Relaxed point defects in GaO2Zn2N (P63mc)

Each is one defect in a periodic cell, named by the atoms that it adds and removes. Nearby atoms may have rearranged, and its site needn't be the most stable one. Unless it was free, the lattice is the bulk crystal's, which may come from another functional.

O in place of one Zn atom (Ga18N18O37Zn35, charge -4), loosely relaxed in r2SCAN:
108
Lattice="9.6175 0 0 4.8087 8.329 0 0 0 15.6916" pbc="T T T"
Ga 9.611 7.4 0.019
Ga 6.389 1.855 0.076
Ga 12.815 7.382 0.075
O 9.594 1.835 1.877
O 3.214 1.852 1.945
O 4.814 4.629 1.93
O 7.992 4.628 1.926
O 11.227 4.63 1.944
O 6.403 7.381 1.926
O 6.367 1.863 2.018
O 9.604 7.393 1.965
O 12.813 7.357 2.018
Zn 1.559 0.94 2.552
Zn 8.029 0.932 2.6
Zn 3.205 3.699 2.614
Zn 9.61 3.653 2.552
Zn 7.997 6.466 2.626
Zn 4.777 0.908 2.677
Zn 6.408 3.716 2.657
Zn 4.82 6.466 2.656
Zn 11.192 6.454 2.676
O 1.585 0.913 4.511
O 3.202 3.698 4.545
O 9.599 3.692 4.511
O 4.797 0.895 4.6
O 7.988 0.909 4.557
O 6.385 3.686 4.58
O 4.783 6.463 4.58
O 8.012 6.476 4.553
O 11.189 6.482 4.6
Zn 3.183 1.842 5.292
Zn 6.399 1.832 5.347
Zn 9.599 1.84 5.292
Zn 4.792 4.617 5.335
Zn 8.005 4.621 5.29
Zn 11.201 4.612 5.292
Zn 6.401 7.398 5.29
Zn 12.801 7.402 5.348
Zn 9.593 7.389 5.386
N 3.191 1.848 7.249
N 7.964 4.615 7.245
N 11.214 4.613 7.249
N 6.379 7.362 7.246
N 6.378 1.831 7.322
N 9.593 1.837 7.265
N 4.79 4.614 7.303
N 12.792 7.384 7.323
N 9.587 7.383 7.364
Ga 1.586 0.901 7.819
Ga 3.181 3.685 7.837
Ga 6.392 3.685 7.849
Ga 9.591 3.697 7.82
Ga 4.786 6.465 7.849
Ga 4.756 0.923 7.92
Ga 8.005 0.92 7.908
Ga 7.97 6.448 7.887
Ga 11.196 6.43 7.923
O 1.875 0.682 9.586
O 9.548 4.08 9.583
O 3.25 3.727 9.724
O 4.762 0.943 9.824
O 7.915 0.872 9.755
O 6.376 3.693 9.779
O 7.955 6.446 9.802
O 11.217 6.435 9.825
O 4.784 6.452 9.779
Zn 6.412 1.816 10.482
Zn 4.779 4.611 10.521
Zn 8 4.568 10.511
Zn 6.354 7.421 10.511
Zn 9.588 7.384 10.458
Zn 12.797 7.428 10.483
Zn 2.93 1.913 10.61
Zn 11.139 4.357 10.615
O 10.851 2.565 11.481
O 6.414 1.865 12.429
O 9.621 7.405 12.428
O 12.838 7.401 12.431
O 8.05 4.615 12.45
O 4.868 4.661 12.462
O 6.421 7.439 12.451
O 3.444 1.849 12.554
O 11.342 4.834 12.557
Zn 1.571 1.109 12.89
Zn 9.76 3.582 12.893
Zn 3.198 3.695 13.13
Zn 8.02 6.48 13.135
Zn 4.893 0.876 13.233
Zn 6.454 3.687 13.163
Zn 4.817 6.522 13.162
Zn 11.221 6.576 13.232
Zn 7.812 0.811 13.269
O 9.417 1.733 13.404
N 1.659 0.914 15.179
N 4.819 0.918 15.238
N 3.223 3.711 15.189
N 6.417 3.692 15.186
N 9.635 3.758 15.179
N 4.804 6.49 15.186
N 8.018 6.479 15.16
N 11.219 6.491 15.237
N 7.915 0.868 15.349
Ga 9.597 1.84 15.354
Ga 8.043 4.622 15.643
Ga 6.423 7.432 15.643
Ga 3.201 1.848 15.656
Ga 4.818 4.634 15.664
Ga 11.216 4.624 15.655

O in place of one Zn atom (Ga18N18O37Zn35, charge -3, atomic moments summing to 0.9 μB), loosely relaxed in r2SCAN:
108
Lattice="9.6175 0 0 4.8087 8.329 0 0 0 15.6916" pbc="T T T"
Ga 9.625 7.409 0.014
Ga 6.408 1.86 0.053
Ga 12.827 7.397 0.052
O 9.609 1.845 1.848
O 3.223 1.854 1.948
O 4.824 4.635 1.941
O 8.005 4.633 1.925
O 11.233 4.638 1.947
O 6.412 7.392 1.925
O 6.393 1.863 1.992
O 9.616 7.402 1.957
O 12.826 7.38 1.991
Zn 1.57 0.944 2.569
Zn 8.045 0.942 2.611
Zn 3.214 3.705 2.625
Zn 9.619 3.662 2.568
Zn 8.01 6.475 2.633
Zn 4.799 0.917 2.674
Zn 6.419 3.713 2.661
Zn 4.823 6.478 2.662
Zn 11.21 6.472 2.673
O 1.584 0.914 4.517
O 9.599 3.689 4.517
O 4.798 0.9 4.597
O 7.989 0.91 4.556
O 3.198 3.697 4.553
O 6.383 3.688 4.585
O 4.783 6.46 4.585
O 8.012 6.476 4.559
O 11.194 6.48 4.596
Zn 3.183 1.841 5.297
Zn 6.4 1.833 5.349
Zn 9.597 1.839 5.296
Zn 4.786 4.614 5.347
Zn 8.004 4.619 5.293
Zn 11.201 4.612 5.297
Zn 6.4 7.397 5.294
Zn 12.802 7.401 5.35
Zn 9.598 7.391 5.376
N 3.181 1.84 7.262
N 6.375 1.828 7.325
N 9.586 1.83 7.267
N 4.772 4.604 7.324
N 7.96 4.609 7.257
N 11.201 4.606 7.262
N 6.373 7.36 7.258
N 12.787 7.379 7.326
N 9.586 7.381 7.36
Ga 1.574 0.897 7.82
Ga 9.581 3.686 7.821
Ga 4.756 0.919 7.91
Ga 7.999 0.914 7.909
Ga 3.163 3.675 7.852
Ga 6.382 3.681 7.85
Ga 7.968 6.446 7.871
Ga 11.192 6.43 7.911
Ga 4.778 6.461 7.851
O 1.801 0.726 9.617
O 9.544 3.982 9.615
O 4.74 0.943 9.825
O 7.887 0.853 9.757
O 3.197 3.696 9.769
O 6.362 3.691 9.783
O 4.776 6.44 9.783
O 7.958 6.446 9.793
O 11.203 6.41 9.826
Zn 6.403 1.817 10.475
Zn 4.765 4.602 10.514
Zn 7.991 4.568 10.496
Zn 6.349 7.413 10.495
Zn 9.587 7.385 10.454
Zn 12.791 7.414 10.476
Zn 2.953 1.874 10.593
Zn 11.114 4.395 10.595
O 10.665 2.457 11.483
O 6.413 1.871 12.427
O 8.046 4.628 12.439
O 6.428 7.431 12.439
O 9.628 7.41 12.423
O 12.842 7.395 12.428
O 3.388 1.873 12.519
O 4.865 4.66 12.456
O 11.33 4.773 12.522
Zn 1.618 1.041 12.983
Zn 9.725 3.658 12.984
Zn 8.027 6.485 13.138
Zn 7.854 0.833 13.215
Zn 4.871 0.896 13.204
Zn 3.236 3.719 13.165
Zn 6.455 3.698 13.165
Zn 4.827 6.517 13.164
Zn 11.227 6.547 13.204
O 9.474 1.769 13.351
N 1.676 0.92 15.163
N 4.83 0.928 15.211
N 3.234 3.718 15.196
N 6.429 3.702 15.182
N 9.648 3.77 15.164
N 4.818 6.496 15.182
N 8.031 6.488 15.158
N 11.231 6.496 15.211
N 7.948 0.888 15.275
Ga 9.623 1.855 15.406
Ga 3.22 1.856 15.677
Ga 4.833 4.643 15.684
Ga 8.049 4.634 15.654
Ga 11.232 4.638 15.676
Ga 6.435 7.432 15.653
